Relaxed structures: Fd-3m YNi2(110) on P21/m HfS3(001)

1 cell of YNi2(110) on 2 of HfS3(001), with [1-10] along [100]; the film is strained by +1.5% and +1.1% in the plane and −0.9% along its normal. The learned potential PET-MAD placed the film on the substrate, for up to three pairs of terminations. DFT then relaxed up to 6 Å on each side of the interface, with the rest of the substrate held and the rest of the film rigid, and the same atoms of each slab alone.

The interface (12 Hf, 20 Ni, 36 S and 10 Y atoms), relaxed in r2SCAN+rVV10:
78
Lattice="0 5.0957 0 -7.1818 0 0 0 0 50.4" pbc="T T F"
S -6.289 1.917 7.031
S -2.698 1.917 7.031
S -6.282 4.937 7.021
S -2.692 4.937 7.021
Hf -4.49 0.877 8.58
Hf -0.899 0.877 8.58
S -4.49 3.425 9.481
S -0.899 3.425 9.481
S -6.285 0.874 10.428
S -2.694 0.874 10.428
Hf -6.284 3.424 11.326
Hf -2.693 3.424 11.326
S -4.489 2.38 12.871
S -0.898 2.38 12.871
S -4.489 4.452 12.886
S -0.898 4.452 12.886
S -6.284 1.025 15.929
S -2.693 1.025 15.929
S -6.284 3.098 15.944
S -2.693 3.098 15.944
Hf -4.489 2.054 17.49
Hf -0.898 2.054 17.49
S -4.489 4.603 18.391
S -0.898 4.603 18.391
S -6.284 2.053 19.343
S -2.693 2.053 19.343
Hf -6.284 4.602 20.244
Hf -2.693 4.602 20.244
S -4.489 0.535 21.805
S -0.898 0.535 21.805
S -4.489 3.558 21.79
S -0.898 3.558 21.79
S -6.284 2.203 24.847
S -2.693 2.203 24.847
S -6.284 4.276 24.863
S -2.693 4.276 24.863
Hf -4.489 3.232 26.408
Hf -0.898 3.232 26.408
S -4.504 0.659 27.33
S -0.871 0.661 27.334
S -2.695 3.202 28.232
S -6.284 3.193 28.278
Hf -6.271 0.549 29.235
Hf -2.69 0.591 29.152
S -0.905 1.663 30.548
S -4.477 1.64 30.578
S -2.749 4.201 31.171
S -6.184 4.212 31.412
Ni -4.357 0.153 32.287
Ni -0.249 2.68 32.351
Y -1.106 0.148 32.896
Y -3.36 2.612 33.096
Ni -5.859 1.398 33.715
Ni -5.87 3.922 33.663
Ni -4.008 0.071 34.725
Ni -0.584 2.63 34.734
Y -6.855 0.075 35.882
Ni -2.301 1.354 35.869
Y -4.951 2.636 35.928
Ni -2.306 3.904 35.897
Ni -4.076 0.095 37.175
Ni -0.521 2.629 37.182
Y -1.414 0.085 38.392
Ni -5.888 1.355 38.391
Y -3.185 2.632 38.391
Ni -5.888 3.905 38.392
Ni -4.061 0.083 39.633
Ni -0.535 2.631 39.635
Y -6.787 0.083 40.789
Y -4.99 2.631 40.789
Ni -2.3 1.356 40.944
Ni -2.297 3.905 40.944
Ni -3.993 0.081 42.18
Ni -0.606 2.628 42.178
Ni -5.888 1.354 43.026
Ni -5.891 3.903 43.026
Y -1.198 0.084 43.416
Y -3.404 2.631 43.418

The strained slab of Fd-3m YNi2(110) alone (20 Ni and 10 Y atoms), relaxed in r2SCAN+rVV10:
30
Lattice="0 5.0957 0 -7.1818 0 0 0 0 24" pbc="T T F"
Ni -4.106 0.065 6.496
Ni -0.444 2.613 6.496
Y -1.246 0.065 7.213
Y -3.303 2.613 7.218
Ni -5.866 1.339 7.653
Ni -5.866 3.887 7.653
Ni -4.022 0.065 8.763
Ni -0.529 2.612 8.763
Ni -2.276 1.339 9.939
Ni -2.276 3.886 9.939
Y -6.793 0.065 9.973
Y -4.942 2.612 9.974
Ni -4.063 0.065 11.209
Ni -0.489 2.613 11.21
Y -1.391 0.066 12.442
Ni -5.866 1.337 12.441
Y -3.163 2.614 12.442
Ni -5.866 3.886 12.442
Ni -4.039 0.065 13.683
Ni -0.513 2.613 13.685
Y -6.765 0.064 14.839
Y -4.968 2.612 14.84
Ni -2.278 1.337 14.994
Ni -2.275 3.886 14.995
Ni -3.971 0.063 16.231
Ni -0.584 2.61 16.228
Ni -5.866 1.335 17.077
Ni -5.869 3.884 17.076
Y -1.175 0.066 17.467
Y -3.382 2.612 17.468

The interface (12 Hf, 20 Ni, 36 S and 10 Y atoms), relaxed in r2SCAN+rVV10:
78
Lattice="0 5.0957 0 -7.1818 0 0 0 0 50.4" pbc="T T F"
S -6.289 1.917 6.823
S -2.698 1.917 6.823
S -6.282 4.937 6.813
S -2.692 4.937 6.813
Hf -4.49 0.877 8.372
Hf -0.899 0.877 8.372
S -4.49 3.425 9.273
S -0.899 3.425 9.273
S -6.285 0.874 10.22
S -2.694 0.874 10.22
Hf -6.284 3.424 11.117
Hf -2.693 3.424 11.117
S -4.489 2.38 12.663
S -0.898 2.38 12.663
S -4.489 4.452 12.678
S -0.898 4.452 12.678
S -6.284 1.025 15.72
S -2.693 1.025 15.72
S -6.284 3.098 15.736
S -2.693 3.098 15.736
Hf -4.489 2.054 17.281
Hf -0.898 2.054 17.281
S -4.489 4.603 18.183
S -0.898 4.603 18.183
S -6.284 2.053 19.134
S -2.693 2.053 19.134
Hf -6.284 4.602 20.036
Hf -2.693 4.602 20.036
S -4.489 0.535 21.597
S -0.898 0.535 21.597
S -4.489 3.558 21.581
S -0.898 3.558 21.581
S -6.284 2.203 24.639
S -2.693 2.203 24.639
S -6.284 4.276 24.654
S -2.693 4.276 24.654
Hf -4.489 3.232 26.2
Hf -0.898 3.232 26.2
S -4.478 0.686 27.103
S -0.902 0.686 27.148
S -6.269 3.233 28.039
S -2.704 3.233 28.054
Hf -6.214 0.686 28.956
Hf -2.749 0.687 29.005
S -0.853 1.953 30.436
S -0.852 4.518 30.436
S -4.508 1.973 30.529
S -4.508 4.496 30.529
Ni -2.258 0.689 31.692
Y -6.361 0.687 32.308
Y -1.361 3.236 32.803
Ni -3.961 1.979 32.852
Ni -3.96 4.495 32.852
Ni -5.869 3.238 34.026
Ni -2.222 0.69 34.121
Y -4.983 0.691 35.186
Ni -0.447 1.947 35.239
Ni -0.447 4.531 35.238
Y -3.185 3.239 35.298
Ni -2.237 0.692 36.531
Ni -5.857 3.24 36.509
Y -6.744 0.693 37.742
Ni -4.036 1.964 37.742
Y -1.334 3.241 37.742
Ni -4.036 4.513 37.742
Ni -2.222 0.692 38.942
Ni -5.846 3.241 38.99
Y -4.948 0.692 40.188
Y -3.115 3.24 40.185
Ni -0.436 1.971 40.267
Ni -0.434 4.508 40.267
Ni -2.189 0.691 41.362
Ni -5.926 3.239 41.536
Ni -4.034 1.965 42.457
Ni -4.037 4.513 42.455
Y -6.585 0.693 42.852
Y -1.572 3.24 42.954
Ni -2.237 0.69 43.617

The strained slab of Fd-3m YNi2(110) alone (20 Ni and 10 Y atoms), relaxed in r2SCAN+rVV10:
30
Lattice="0 5.0957 0 -7.1818 0 0 0 0 25.6" pbc="T T F"
Ni -2.26 0.698 6.886
Y -1.567 3.246 7.634
Y -6.617 0.698 7.721
Ni -4.033 1.971 8.089
Ni -4.033 4.52 8.089
Ni -5.911 3.246 9.008
Ni -2.193 0.698 9.147
Ni -0.431 1.979 10.267
Ni -0.431 4.512 10.267
Y -4.94 0.697 10.36
Y -3.115 3.245 10.38
Ni -2.2 0.698 11.573
Ni -5.84 3.246 11.554
Y -6.73 0.7 12.809
Ni -4.022 1.97 12.809
Y -1.32 3.247 12.809
Ni -4.022 4.519 12.809
Ni -2.208 0.699 14.008
Ni -5.832 3.247 14.057
Y -4.934 0.698 15.255
Ni -0.422 1.977 15.333
Y -3.101 3.246 15.252
Ni -0.419 4.515 15.334
Ni -2.175 0.697 16.429
Ni -5.912 3.246 16.603
Ni -4.02 1.971 17.523
Ni -4.023 4.519 17.522
Y -6.571 0.699 17.919
Y -1.558 3.246 18.02
Ni -2.223 0.696 18.684

The interface (12 Hf, 20 Ni, 36 S and 10 Y atoms), relaxed in r2SCAN+rVV10:
78
Lattice="0 5.0957 0 -7.1818 0 0 0 0 50.4" pbc="T T F"
S -6.289 1.917 6.838
S -2.698 1.917 6.838
S -6.282 4.937 6.828
S -2.692 4.937 6.828
Hf -4.49 0.877 8.387
Hf -0.899 0.877 8.387
S -4.49 3.425 9.288
S -0.899 3.425 9.288
S -6.285 0.874 10.235
S -2.694 0.874 10.235
Hf -6.284 3.424 11.132
Hf -2.693 3.424 11.132
S -4.489 2.38 12.678
S -0.898 2.38 12.678
S -4.489 4.452 12.693
S -0.898 4.452 12.693
S -6.284 1.025 15.735
S -2.693 1.025 15.735
S -6.284 3.098 15.751
S -2.693 3.098 15.751
Hf -4.489 2.054 17.296
Hf -0.898 2.054 17.296
S -4.489 4.603 18.198
S -0.898 4.603 18.198
S -6.284 2.053 19.149
S -2.693 2.053 19.149
Hf -6.284 4.602 20.051
Hf -2.693 4.602 20.051
S -4.489 0.535 21.612
S -0.898 0.535 21.612
S -4.489 3.558 21.596
S -0.898 3.558 21.596
S -6.284 2.203 24.654
S -2.693 2.203 24.654
S -6.284 4.276 24.669
S -2.693 4.276 24.669
Hf -4.489 3.232 26.215
Hf -0.898 3.232 26.215
S -0.863 0.685 27.136
S -4.523 0.685 27.175
S -2.673 3.232 28.028
S -6.306 3.232 28.08
Hf -2.638 0.685 28.955
Hf -6.356 0.685 29.089
S -4.448 1.95 30.399
S -4.448 4.515 30.399
S -0.957 1.968 30.549
S -0.957 4.498 30.549
Y -2.964 0.684 32.359
Y -5.265 3.232 32.646
Ni -0.572 1.962 32.835
Ni -0.571 4.506 32.835
Ni -2.442 3.234 33.936
Ni -6.025 0.686 34.023
Ni -4.216 1.952 35.091
Ni -4.216 4.517 35.09
Y -1.559 0.687 35.187
Y -6.937 3.235 35.252
Ni -5.968 0.687 36.444
Ni -2.467 3.235 36.411
Y -3.333 0.688 37.668
Ni -0.625 1.959 37.668
Y -5.104 3.236 37.668
Ni -0.626 4.508 37.668
Ni -6.005 0.687 38.879
Ni -2.429 3.236 38.88
Y -1.553 0.688 40.148
Y -6.881 3.235 40.15
Ni -4.218 1.96 40.165
Ni -4.216 4.509 40.167
Ni -5.953 0.688 41.314
Ni -2.481 3.235 41.315
Ni -0.628 4.51 42.449
Ni -0.625 1.961 42.45
Y -3.163 0.688 42.958
Y -5.27 3.234 42.958
Ni -6.058 0.685 43.58
Ni -2.372 3.234 43.582

The strained slab of Fd-3m YNi2(110) alone (20 Ni and 10 Y atoms), relaxed in r2SCAN+rVV10:
30
Lattice="0 5.0957 0 -7.1818 0 0 0 0 24" pbc="T T F"
Y -3.105 0.686 6.542
Y -5.316 3.233 6.54
Ni -0.618 1.958 6.898
Ni -0.618 4.506 6.898
Ni -5.926 0.685 7.771
Ni -2.491 3.232 7.772
Ni -4.209 1.959 8.99
Ni -4.209 4.507 8.99
Y -1.51 0.684 9.157
Y -6.907 3.232 9.156
Ni -5.961 0.685 10.3
Ni -2.456 3.233 10.301
Y -3.324 0.687 11.56
Ni -0.616 1.958 11.559
Y -5.095 3.235 11.56
Ni -0.617 4.507 11.56
Ni -5.996 0.686 12.771
Ni -2.42 3.235 12.772
Y -1.544 0.687 14.04
Y -6.872 3.235 14.042
Ni -4.209 1.96 14.057
Ni -4.207 4.508 14.059
Ni -5.944 0.687 15.206
Ni -2.472 3.234 15.207
Ni -0.616 1.96 16.342
Ni -0.619 4.509 16.341
Y -5.261 3.233 16.85
Y -3.154 0.687 16.85
Ni -6.049 0.684 17.472
Ni -2.363 3.233 17.474
